Relaxed structures from a DFT study of NbN (Fm-3m); in shear on (111) along [11-2]

They can include metastable forms, forms that only their symmetry keeps from distorting, and reference structures, such as a clean host or a free molecule. Many lattices were held, and may come from another functional.

The crystal (NbN), relaxed in r2SCAN with its shear strain held at 1.4% and its other strains free:
{"group": "C2/m", "cell": {"a": 5.383, "b": 3.103, "c": 3.146, "beta": 125.23}, "sites": [["N", "2d", 0, 0.5, 0.5], ["Nb", "2a", 0, 0, 0]]}

The crystal (NbN), relaxed in r2SCAN with its shear strain held at 3.5% and its other strains free:
{"group": "C2/m", "cell": {"a": 5.355, "b": 3.081, "c": 3.186, "beta": 125.23}, "sites": [["N", "2d", 0, 0.5, 0.5], ["Nb", "2a", 0, 0, 0]]}

The crystal (NbN), relaxed in r2SCAN with its shear strain held at 7% and its other strains free:
{"group": "C2/m", "cell": {"a": 5.338, "b": 3.04, "c": 3.262, "beta": 125.69}, "sites": [["N", "2d", 0, 0.5, 0.5], ["Nb", "2a", 0, 0, 0]]}

The crystal (NbN), relaxed in r2SCAN with its shear strain held at 10.5% and its other strains free:
{"group": "C2/m", "cell": {"a": 5.365, "b": 2.981, "c": 3.355, "beta": 126.6}, "sites": [["N", "2d", 0, 0.5, 0.5], ["Nb", "2a", 0, 0, 0]]}

The crystal (NbN), relaxed in r2SCAN with its shear strain held at 8.75% and its other strains free:
{"group": "C2/m", "cell": {"a": 5.342, "b": 3.016, "c": 3.305, "beta": 126.07}, "sites": [["N", "2d", 0, 0.5, 0.5], ["Nb", "2a", 0, 0, 0]]}

The crystal (NbN), relaxed in r2SCAN with its shear strain held at 9.38% and its other strains free:
{"group": "C2/m", "cell": {"a": 5.347, "b": 3.005, "c": 3.322, "beta": 126.24}, "sites": [["N", "2d", 0, 0.5, 0.5], ["Nb", "2a", 0, 0, 0]]}

The crystal (NbN), relaxed in PBEsol with its shear strain held at 1.4% and its other strains free:
{"group": "C2/m", "cell": {"a": 5.346, "b": 3.081, "c": 3.124, "beta": 125.23}, "sites": [["N", "2d", 0, 0.5, 0.5], ["Nb", "2a", 0, 0, 0]]}

The crystal (NbN), relaxed in PBEsol with its shear strain held at 3.5% and its other strains free:
{"group": "C2/m", "cell": {"a": 5.318, "b": 3.06, "c": 3.164, "beta": 125.23}, "sites": [["N", "2d", 0, 0.5, 0.5], ["Nb", "2a", 0, 0, 0]]}

The crystal (NbN), relaxed in PBEsol with its shear strain held at 7% and its other strains free:
{"group": "C2/m", "cell": {"a": 5.298, "b": 3.019, "c": 3.239, "beta": 125.64}, "sites": [["N", "2d", 0, 0.5, 0.5], ["Nb", "2a", 0, 0, 0]]}

The crystal (NbN), relaxed in PBEsol with its shear strain held at 14% and its other strains free:
{"group": "C2/m", "cell": {"a": 5.404, "b": 2.883, "c": 3.439, "beta": 127.98}, "sites": [["N", "2b", 0, 0.5, 0], ["Nb", "2c", 0, 0, 0.5]]}

The crystal (NbN), relaxed in PBEsol with its shear strain held at 8.75% and its other strains free:
{"group": "C2/m", "cell": {"a": 5.298, "b": 2.998, "c": 3.28, "beta": 125.98}, "sites": [["N", "2d", 0, 0.5, 0.5], ["Nb", "2a", 0, 0, 0]]}

The crystal (NbN), relaxed in PBEsol with its shear strain held at 9.63% and its other strains free:
{"group": "C2/m", "cell": {"a": 5.303, "b": 2.984, "c": 3.302, "beta": 126.19}, "sites": [["N", "2d", 0, 0.5, 0.5], ["Nb", "2a", 0, 0, 0]]}

The crystal (NbN), relaxed in PBEsol with its shear strain held at 12.25% and its other strains free:
{"group": "C2/m", "cell": {"a": 5.361, "b": 2.921, "c": 3.385, "beta": 127.21}, "sites": [["N", "2b", 0, 0.5, 0], ["Nb", "2c", 0, 0, 0.5]]}

The crystal (NbN), relaxed in PBEsol with its shear strain held at 11.37% and its other strains free:
{"group": "C2/m", "cell": {"a": 5.323, "b": 2.949, "c": 3.352, "beta": 126.65}, "sites": [["N", "2b", 0, 0.5, 0], ["Nb", "2c", 0, 0, 0.5]]}

The crystal (NbN), relaxed in PBEsol with its shear strain held at 10.5% and its other strains free:
{"group": "C2/m", "cell": {"a": 5.311, "b": 2.968, "c": 3.326, "beta": 126.4}, "sites": [["N", "2d", 0, 0.5, 0.5], ["Nb", "2a", 0, 0, 0]]}

The crystal (NbN), relaxed in RPBE with its shear strain held at 1.4% and its other strains free:
{"group": "C2/m", "cell": {"a": 5.42, "b": 3.125, "c": 3.167, "beta": 125.24}, "sites": [["N", "2d", 0, 0.5, 0.5], ["Nb", "2a", 0, 0, 0]]}

The crystal (NbN), relaxed in RPBE with its shear strain held at 3.5% and its other strains free:
{"group": "C2/m", "cell": {"a": 5.392, "b": 3.104, "c": 3.207, "beta": 125.26}, "sites": [["N", "2d", 0, 0.5, 0.5], ["Nb", "2a", 0, 0, 0]]}

The crystal (NbN), relaxed in RPBE with its shear strain held at 7% and its other strains free:
{"group": "C2/m", "cell": {"a": 5.373, "b": 3.065, "c": 3.283, "beta": 125.71}, "sites": [["N", "2d", 0, 0.5, 0.5], ["Nb", "2a", 0, 0, 0]]}

The crystal (NbN), relaxed in RPBE with its shear strain held at 8.75% and its other strains free:
{"group": "C2/m", "cell": {"a": 5.374, "b": 3.044, "c": 3.325, "beta": 126.07}, "sites": [["N", "2d", 0, 0.5, 0.5], ["Nb", "2a", 0, 0, 0]]}

The crystal (NbN), relaxed in RPBE with its shear strain held at 9.63% and its other strains free:
{"group": "C2/m", "cell": {"a": 5.38, "b": 3.03, "c": 3.348, "beta": 126.28}, "sites": [["N", "2d", 0, 0.5, 0.5], ["Nb", "2a", 0, 0, 0]]}

The crystal (NbN), relaxed in RPBE with its shear strain held at 14% and its other strains free:
{"group": "C2/m", "cell": {"a": 5.484, "b": 2.929, "c": 3.487, "beta": 128.11}, "sites": [["N", "2d", 0, 0.5, 0.5], ["Nb", "2a", 0, 0, 0]]}

The crystal (NbN), relaxed in RPBE with its shear strain held at 12.25% and its other strains free:
{"group": "C2/m", "cell": {"a": 5.448, "b": 2.963, "c": 3.435, "beta": 127.41}, "sites": [["N", "2d", 0, 0.5, 0.5], ["Nb", "2a", 0, 0, 0]]}

The crystal (NbN), relaxed in RPBE with its shear strain held at 11.37% and its other strains free:
{"group": "C2/m", "cell": {"a": 5.403, "b": 2.995, "c": 3.398, "beta": 126.8}, "sites": [["N", "2d", 0, 0.5, 0.5], ["Nb", "2a", 0, 0, 0]]}

The crystal (NbN), relaxed in RPBE with its shear strain held at 10.5% and its other strains free:
{"group": "C2/m", "cell": {"a": 5.388, "b": 3.014, "c": 3.372, "beta": 126.51}, "sites": [["N", "2d", 0, 0.5, 0.5], ["Nb", "2a", 0, 0, 0]]}
